Relaxed structures: amorphous Si61Ba25Al14 oxynitride with 36% N

A learned potential made each cell by melting and quenching, and DFT then relaxed it at 0 K.

A cell of the glass, with its volume free (Al6Ba11N22O39Si26), relaxed in r2SCAN+rVV10:
104
Lattice="11.5226 0 0 0 11.5226 0 0 0 11.5226" pbc="T T T"
Si 1.938 5.649 0.094
Si 7.34 6.231 0.106
Ba 9.541 8.685 0.17
O 4.483 8.212 0.49
N 7.154 7.799 0.57
O 1.955 7.199 0.702
O 8.698 2.407 0.819
N 5.246 3.258 0.788
O 0.008 0.381 0.956
O 0.817 9.465 1.113
Al 11.43 3.992 1.203
O 1.516 4.618 1.287
O 10.046 5.019 1.275
Si 5.826 8.381 1.398
O 2.554 11.344 1.656
O 7.647 0.195 1.762
N 7.273 5.103 1.813
Si 1.269 8.08 1.886
Si 1.002 10.997 1.886
Si 6.122 3.708 2.088
Si 8.296 1.614 2.199
N 5.979 9.776 2.267
O 11.511 7.146 2.416
Si 9.032 5.219 2.494
O 11.489 3.015 2.635
O 5.624 7.182 2.62
O 7.002 2.483 2.782
N 9.064 9.735 2.838
Si 7.414 10.432 2.843
Ba 4.564 0.536 3.011
Si 6.944 6.353 3.036
N 8.601 6.84 3.015
N 9.479 1.38 3.389
O 5.096 4.065 3.379
N 0.442 10.959 3.447
N 1.817 8.388 3.495
Ba 2.233 3.803 3.66
Si 10.351 2.835 3.786
N 9.225 4.175 3.782
Si 9.204 8.289 3.768
Al 10.179 11.148 3.752
Si 0.508 7.354 4.03
Al 1.757 10.046 4.359
O 6.5 5.837 4.547
N 7.065 10.899 4.467
O 2.528 1.518 4.612
N 10.657 8.07 4.738
O 3.655 10.238 4.727
O 1.112 6.057 4.754
Si 5.234 4.783 4.885
Ba 5.346 8.383 4.926
O 3.868 5.621 5.205
N 8.239 8.448 5.229
N 10.928 3.144 5.345
O 9.656 10.86 5.442
Si 8.153 10.183 5.546
Al 9.529 4.474 5.621
Ba 7.37 1.864 5.657
Si 2.163 0.86 6.013
O 5.636 3.788 6.039
Al 2.251 5.74 6.107
Si 9.597 7.701 6.122
N 1.671 10.676 6.12
O 9.761 6.096 6.206
Si 3.375 10.455 6.376
Si 0.423 3.135 6.677
O 3.645 0.519 6.807
N 1.687 4.198 6.804
O 1.088 1.614 6.966
N 8.522 3.826 6.972
O 7.682 10.318 7.128
O 2.31 7.078 7.181
N 4.075 9.231 7.291
N 9.552 8.314 7.686
O 8.959 1.261 7.802
Ba 11.034 10.912 7.854
O 10.959 3.175 8.049
Si 9.275 2.83 8.089
Ba 6.644 5.067 8.204
Si 2.864 8.187 8.189
O 6.695 8.261 8.243
Si 8.166 9.115 8.223
Si 5.223 8.96 8.627
Ba 10.461 5.803 8.907
O 1.732 9.064 8.911
Ba 2.34 3.296 9.174
N 4.187 7.717 9.24
O 5.374 10.293 9.499
O 4.933 3.569 9.587
O 8.503 9.847 9.618
Ba 7.207 0.524 9.689
N 8.753 3.273 9.672
O 1.219 0.901 10.111
O 9.984 0.939 10.514
O 0.861 5.428 10.454
O 8.575 6.104 10.649
Al 4.413 6.909 10.839
Ba 3.023 10.265 10.788
Si 9.468 2.514 10.913
O 5.916 5.687 10.92
Si 4.854 4.251 11.045
Si 0.004 1.143 11.076
N 3.51 5.334 11.12
O 11.137 2.817 11.369

A cell of the glass, with its volume free (Al6Ba10N22O38Si26), relaxed in r2SCAN+rVV10:
102
Lattice="11.2983 0 0 0 11.2983 0 0 0 11.2983" pbc="T T T"
Si 9.78 3.936 0.052
Ba 8.349 7.931 0.183
N 11.018 5.01 0.359
Si 0.263 8.454 0.402
N 4.279 10.702 0.363
Al 2.731 7.526 0.673
Ba 10.216 0.554 0.951
O 6.529 3.079 1
N 1.697 9.041 1.063
O 4.322 8.09 1.235
Si 7.636 4.138 1.288
Si 2.819 4.524 1.472
O 4.421 5.057 1.62
Si 0.185 5.956 1.691
N 1.918 6.019 1.689
N 10.692 7.481 1.697
Si 4.432 9.668 1.66
N 9.167 3.468 1.787
Ba 4.735 1.628 2.068
O 6.988 5.459 2.063
O 5.907 9.833 2.398
Si 1.652 10.005 2.434
O 1.012 0.177 2.573
O 2.62 3.372 2.551
N 8.991 9.588 2.744
Si 5.524 5.242 2.802
O 3.262 9.99 2.917
Si 10.268 8.538 3.024
O 10.958 5.113 3.129
Si 9.695 3.843 3.327
O 0.513 9.135 3.441
Al 7.303 9.721 3.412
O 5.624 3.926 3.717
O 5.176 6.491 3.775
O 8.901 4.927 4.3
O 10.099 2.698 4.387
N 9.848 7.494 4.373
O 7.173 8.077 4.524
Si 10.231 5.881 4.581
O 4.543 1.858 4.73
O 6.918 10.738 4.802
Ba 1.813 2.798 4.881
Ba 2.32 7.093 4.884
Si 5.689 7.41 5.028
Si 5.547 3.06 5.124
Ba 0.06 11.009 5.293
Si 8.601 7.997 5.436
O 4.555 8.435 5.381
O 9.071 0.665 5.682
N 7.132 2.767 5.734
O 11.227 5.487 5.718
Al 8.89 2.37 5.8
Ba 4.296 10.913 5.982
O 1.464 9.107 6.122
Si 7.919 10.901 6.072
O 2.583 4.724 6.157
N 8.89 9.465 6.232
O 6.105 6.52 6.295
N 5.092 3.881 6.571
O 2.222 0.928 6.769
N 8.575 7.08 6.929
Si 6.616 3.378 7.28
Si 3.683 4.472 7.285
O 9.337 2.74 7.473
N 7.115 11.197 7.547
Si 7.117 6.352 7.56
O 7.44 4.757 7.738
Si 9.223 8.546 7.741
Si 1.126 9.018 7.696
O 0.242 1.846 8.039
O 3.937 5.95 8.028
Ba 10.367 5.158 8.052
O 2.394 8.074 8.248
N 10.851 8.454 8.151
Si 1.535 0.826 8.259
N 1.065 10.502 8.515
N 6.397 2.48 8.648
O 3.345 3.545 8.604
Si 6.185 0.862 8.724
Si 10.051 1.913 8.748
O 4.689 0.16 8.825
Si 2.741 6.64 8.902
Si 8.138 10.775 8.948
N 9.633 0.265 9.043
O 1.466 5.625 8.952
O 6.638 6.85 9
N 8.347 9.118 9.058
Al 10.748 10.042 9.352
Ba 5.174 8.922 9.641
N 2.217 1.347 9.736
O 7.004 0.08 9.999
Si 2.932 2.86 10.055
N 10.028 2.831 10.175
Ba 5.597 4.55 10.21
Al 3.785 0.53 10.374
O 3.409 6.902 10.376
Al 1.241 5.424 10.7
O 4.279 2.229 10.801
O 0.929 7.226 10.832
N 2.495 4.134 11.118
N 10.484 9.526 11.075
O 8.311 4.811 11.202

A cell of the glass, with its volume free (Al6Ba10N20O37Si24), relaxed in r2SCAN+rVV10:
97
Lattice="11.3211 0 0 0 11.3211 0 0 0 11.3211" pbc="T T T"
Ba 9.717 9.079 0.142
N 10.342 4.568 0.173
O 4.075 7.958 0.196
O 7.283 10.56 0.207
N 3.876 3 0.328
Si 0.226 5.883 0.348
Si 3.809 1.32 0.455
Al 6.833 0.977 0.554
O 1.614 5.209 0.626
Si 1.051 10.9 0.595
O 10.913 0.193 0.873
O 1.069 9.324 0.916
N 2.359 0.621 1.173
O 5.139 0.724 1.365
N 8.07 5.442 1.476
Si 9.717 5.082 1.73
O 10.702 6.49 1.673
Ba 5.874 8.751 1.941
O 7.563 1.647 2.004
Ba 3.549 5.072 2.185
O 0.846 2.315 2.443
O 6.257 3.851 2.699
Si 1.929 1.078 2.804
Si 6.953 5.349 2.801
O 5.781 6.405 2.876
N 10.213 4.174 3.101
Al 4.875 0.551 3.301
Ba 9.974 0.771 3.33
Si 7.002 2.511 3.302
Ba 0.563 8.493 3.443
O 1.193 11.156 3.532
N 3.316 1.545 3.63
Si 0.482 3.458 3.622
O 1.824 4.285 3.834
O 9.543 9.652 3.796
O 7.877 5.223 4.13
N 5.051 10.281 4.115
N 5.833 1.808 4.303
N 8.225 2.642 4.514
Si 9.121 4.095 4.499
Al 4.23 2.602 4.773
O 9.462 7.304 4.784
O 7.231 8.753 4.834
O 0.049 2.565 4.89
Si 8.879 8.834 5.025
N 0.739 6.412 5.257
Si 6.174 9.963 5.345
Si 10.407 6.228 5.621
Ba 2.783 10.842 5.734
Al 7.136 1.728 5.815
N 9.675 4.763 5.921
N 7.115 11.227 6.018
O 1.346 8.907 6.207
N 4.131 3.374 6.345
Si 0.917 7.428 6.585
O 5.317 9.155 6.644
N 9.235 9.378 6.62
Ba 1.266 3.842 6.768
Ba 7.183 5.514 6.781
O 10.532 7.053 7.078
Al 8.498 10.983 7.183
N 6.783 2.806 7.436
O 8.831 1.307 7.619
Si 5.045 2.755 7.609
O 4.773 1.1 7.715
O 7.273 7.986 8.013
O 1.374 6.905 8.08
Si 5.789 8.711 8.154
Si 8.781 8.753 8.15
O 3.077 10.647 8.335
O 1.651 1.74 8.611
Si 7.859 2.119 8.669
Al 10.999 6.692 8.807
O 10.732 4.93 8.916
O 4.841 7.602 8.924
Si 4.58 11.317 8.879
O 4.684 3.449 9.04
N 8.489 10.221 8.971
N 5.767 10.14 9.129
O 9.717 7.911 9.155
Si 2.271 0.464 9.295
O 8.955 3.034 9.507
Si 9.579 4.449 9.94
Ba 2.282 8.494 9.93
Si 7.211 10.808 9.86
N 7.065 1.208 9.968
O 8.335 5.484 9.96
N 3.759 0.612 10.227
O 1.207 10.975 10.226
O 4.231 5.542 10.528
O 0.2 6.998 10.525
Si 4.757 3.968 10.575
Si 4.983 7.031 10.554
Ba 0.962 2.765 11.073
O 6.333 4.212 11.053
N 6.541 7.049 11.106
Si 7.272 5.581 11.222

A cell of the glass, with its volume free (Al5Ba11N21O37Si25), relaxed in r2SCAN+rVV10:
99
Lattice="11.2441 0 0 0 11.2441 0 0 0 11.2441" pbc="T T T"
Si 8.715 10.299 0.075
N 8.588 3.327 0.237
Si 7.658 4.724 0.396
Ba 2.999 8.32 0.503
O 1.631 5.101 0.883
Si 8.069 1.955 1.043
O 10.233 7.17 1.311
O 2.966 1.588 1.373
Ba 0.609 2.552 1.355
O 8.784 9.939 1.648
O 6.583 1.94 1.675
O 7.208 5.099 1.892
Ba 7.488 7.644 1.952
O 9.16 1.588 2.305
O 3.74 5.756 2.287
Si 2.128 5.346 2.395
O 4.606 8.245 2.39
Ba 11.15 9.718 2.6
Si 10.706 6.416 2.651
O 10.604 4.807 2.757
N 1.194 6.784 2.834
Si 3.188 1.031 2.866
O 4.225 11.054 3.026
Ba 6.694 10.926 3.109
Si 4.342 6.944 3.264
N 1.872 4.031 3.417
N 1.68 0.549 3.555
Ba 6.248 3.68 3.64
O 3.916 2.301 3.774
N 9.72 7.192 3.839
Si 9.477 1.357 3.928
O 5.838 6.555 3.895
O 9.715 11.035 4.223
Al 0.032 4.171 4.31
N 10.818 2.301 4.423
Si 1.499 7.037 4.532
O 7.969 1.691 4.633
Si 2.964 3.396 4.584
N 3.268 6.998 4.617
O 6.288 9.067 4.845
Si 0.949 1.337 4.852
O 1.006 8.523 4.945
Si 9.024 6.23 4.958
Ba 3.319 9.849 5.124
N 9.339 4.612 5.218
Si 6.288 7.527 5.213
N 0.858 5.647 5.32
O 2.002 2.433 5.524
N 4.034 4.386 5.547
N 7.787 6.889 5.863
Si 3.894 6.089 5.995
O 0.619 0.216 6.074
Si 7.469 1.508 6.234
O 5.99 2.172 6.269
Ba 10 9.316 6.253
N 5.272 6.993 6.451
Si 9.006 4.067 6.747
O 7.689 0.057 6.833
O 8.556 2.538 6.973
Al 4.887 3.414 7.005
Si 1.228 5.59 6.959
Al 6.752 6.174 7.261
N 2.775 6.304 7.297
Si 1.158 0.191 7.643
O 1.162 4.099 7.578
O 2.617 10.682 7.567
O 0.103 6.533 7.661
N 6.041 4.574 7.85
O 3.592 2.803 8.029
N 9.244 4.785 8.153
Ba 6.267 9.686 8.344
O 0.156 10.241 8.403
N 1.043 1.586 8.466
Si 2.006 2.965 8.503
Si 10.271 5.962 8.76
Si 3.237 6.847 8.849
N 6.841 6.861 8.96
O 3.514 8.453 9.038
Al 3.191 10.24 9.164
Si 5.918 5.421 9.332
N 9.616 7.449 9.285
Ba 9.862 2.369 9.378
O 4.424 6.01 9.58
O 4.642 10.957 9.689
Si 8.075 7.474 9.94
O 2.098 6.472 9.957
Si 0.349 9.949 10.04
N 2.018 3.548 10.094
N 11.024 5.416 10.214
O 1.87 10.472 10.344
Si 1.413 5.033 10.481
N 7.83 9.071 10.54
Ba 4.525 2.124 10.739
O 6.286 4.567 10.67
O 0.444 8.517 10.801
O 10.314 10.682 10.778
Al 10.616 7.12 10.861
O 8.181 6.248 11.12
O 8.153 0.635 11.213

A cell of the glass, with its volume free (Al6Ba10N22O38Si26), relaxed in r2SCAN+rVV10:
102
Lattice="11.419 0 0 0 11.419 0 0 0 11.419" pbc="T T T"
Si 1.555 4.021 0.09
O 4.854 9.835 0.253
N 2.221 2.577 0.737
O 6.237 3.614 0.678
Al 5.829 6.643 0.887
Ba 9.79 5.072 0.993
O 10.88 1.912 1.09
Ba 10.501 10.389 1.136
N 7.716 7.484 1.232
O 11.405 7.344 1.261
O 1.202 4.92 1.397
Si 4.554 9.393 1.764
Si 0.987 1.953 1.87
O 4.958 7.828 1.899
N 2.908 9.671 2.088
N 1.259 0.409 2.229
Si 6.382 4.071 2.261
O 5.697 5.578 2.411
O 4.03 0.881 2.522
O 7.956 4.06 2.619
N 8.035 10.068 2.639
Si 8.119 8.365 2.66
Si 2.725 11.302 2.741
Si 11.358 7.351 2.85
O 0.543 3.099 2.983
Si 1.283 4.579 3.042
O 5.332 10.036 3.003
O 5.543 3.029 3.171
N 9.789 8.063 3.281
Si 5.052 1.543 3.647
Al 5.213 7.129 3.611
Si 6.761 10.485 3.643
O 6.499 0.727 3.735
Ba 9.139 2.127 3.686
N 0.48 5.954 3.695
N 0.778 8.661 3.67
Si 2.466 9.079 3.707
O 6.97 7.813 3.75
O 10.498 10.871 3.89
N 2.689 4.576 3.951
N 3.377 7.704 4.059
Si 10.684 9.213 4.209
N 2.649 10.723 4.403
Al 2.317 6.307 4.527
N 4.151 1.706 5.071
Al 3.057 3.274 5.181
N 6.724 9.878 5.316
O 5.579 6.932 5.387
Si 2.789 0.637 5.534
Si 10.122 11.053 5.495
O 8.657 0.297 5.558
N 1.736 2.041 5.615
O 10.574 3.197 5.675
Si 6.784 8.089 5.715
N 10.398 9.434 5.881
O 8.323 7.447 5.973
O 11.114 0.59 6.262
Si 0.216 2.166 6.326
Ba 10.725 5.741 6.256
O 2.052 6.47 6.259
Si 7.406 11.019 6.457
O 3.574 4.242 6.648
Al 9.133 8.676 6.952
O 2.928 11.393 7.018
O 6.683 0.883 7.061
Ba 3.843 8.813 7.095
Si 2.675 5.439 7.382
N 6.321 8.134 7.472
Ba 6.18 5.568 7.564
N 8.171 10.104 7.711
Ba 4.582 1.829 7.9
O 1.273 4.78 7.93
O 0.237 2.234 7.96
O 10.066 7.75 8.126
N 3.605 6.257 8.52
Ba 0.674 10.81 8.467
Si 6.9 9.239 8.629
Al 1.093 3.376 8.909
N 5.679 10.318 9.185
O 2.577 2.545 9.465
Ba 7.625 0.89 9.58
O 7.289 3.422 9.569
Si 9.727 8.185 9.656
O 2.985 9.68 9.673
O 4.918 4.308 9.901
N 7.997 8.546 9.872
Si 3.865 5.569 10.023
O 9.972 0.989 10.24
O 10.869 9.162 10.219
Si 4.355 10.386 10.199
N 0.186 3.504 10.535
O 3.831 0.574 10.575
O 1.055 0.822 10.633
Si 6.442 4.287 10.603
O 2.396 5.023 10.569
O 9.539 6.802 10.579
Si 2.552 1.559 10.771
N 6.898 5.902 10.83
Si 11.124 1.863 10.86
Si 7.939 7.228 11.002
O 4.345 6.542 11.224
Ba 1.999 7.9 11.274

A cell of the glass, with its volume free (Al6Ba10N20O37Si24), relaxed in r2SCAN+rVV10:
97
Lattice="11.353 0 0 0 11.353 0 0 0 11.353" pbc="T T T"
O 0.025 1.006 0.523
O 4.509 5.251 0.502
O 6.183 7.448 0.794
Si 11.073 8.322 1.064
O 9.489 8.672 1.202
O 0.923 9.441 1.231
O 0.244 4.563 1.3
Si 4.715 0.27 1.392
N 4.594 2.02 1.581
Ba 9.003 5.757 1.623
O 8.994 0.886 1.73
N 2.959 0.047 1.939
Si 10.616 0.924 1.931
O 2.051 2.908 2.292
Si 3.146 1.719 2.446
O 0.026 7.277 2.368
N 6.059 11.336 2.429
Si 0.642 3.683 2.567
Al 1.488 10.39 2.632
O 10.824 2.456 2.721
Ba 7.11 8.751 2.652
Al 7.767 0.628 2.951
N 11.233 11.225 3.141
Al 5.513 1.682 3.215
O 7.632 6.356 3.519
Si 0.028 7.833 3.932
O 1.42 8.896 3.94
N 3.868 1.774 4.028
N 7.086 2.021 3.97
O 10.14 8.884 4.012
O 8.972 3.88 4.085
O 8.624 10.952 4.11
N 0.544 4.181 4.204
Si 10.187 10.489 4.299
Al 10.455 3.022 4.447
Si 7.592 3.389 4.776
O 5.516 7.121 4.843
O 2.518 10.881 4.832
Si 6.862 6.167 4.893
Ba 3.4 4.305 5.09
N 6.283 4.545 5.142
N 11.314 6.779 5.159
Si 3.406 0.811 5.311
O 3.618 8.592 5.449
Si 2.197 9.351 5.422
Si 0.186 5.213 5.537
O 10.726 1.937 5.726
O 10.52 10.657 5.902
O 2.522 1.892 6.16
O 7.729 6.74 6.17
Si 4.749 7.709 6.179
O 4.586 0.307 6.327
O 10.284 4.515 6.449
N 7.838 3.227 6.525
Ba 7.959 0.281 6.729
O 1.43 5.164 6.655
Si 6.281 3.886 6.831
N 1.313 9.197 6.782
O 5.173 2.682 6.925
O 4.043 6.438 6.962
O 8.484 9.167 7.171
Si 0.191 10.351 7.205
Si 11.109 1.919 7.327
Si 7.475 7.955 7.283
N 5.82 8.391 7.271
Si 9.193 3.672 7.467
N 0.759 0.55 7.669
Si 4.789 1.228 7.727
Si 2.092 1.642 7.751
Ba 10.78 7.286 7.881
N 1.035 2.942 8.053
N 5.999 4.915 8.121
N 9.715 2.218 8.173
Si 1.614 4.55 8.219
Si 4.458 5.702 8.429
O 10.828 9.859 8.584
N 6.02 0.672 8.72
N 3.403 1.35 8.695
O 8.854 4.686 8.699
O 7.859 7.253 8.749
N 3.191 4.666 8.784
Al 7.409 5.591 9.108
Al 5.276 8.473 9.051
O 0.587 5.284 9.239
O 4.101 9.822 9.216
N 4.869 6.824 9.701
Si 5.359 10.815 9.693
O 6.427 9.579 9.895
Ba 8.909 9.534 10.172
Ba 1.759 10.699 10.262
Ba 10.73 3.159 10.416
Ba 4.924 3.036 10.471
O 6.978 5.339 10.798
O 11.3 7.634 10.978
Ba 2.107 6.089 11.218
Si 5.605 6.265 11.241
O 4.847 11.332 11.165
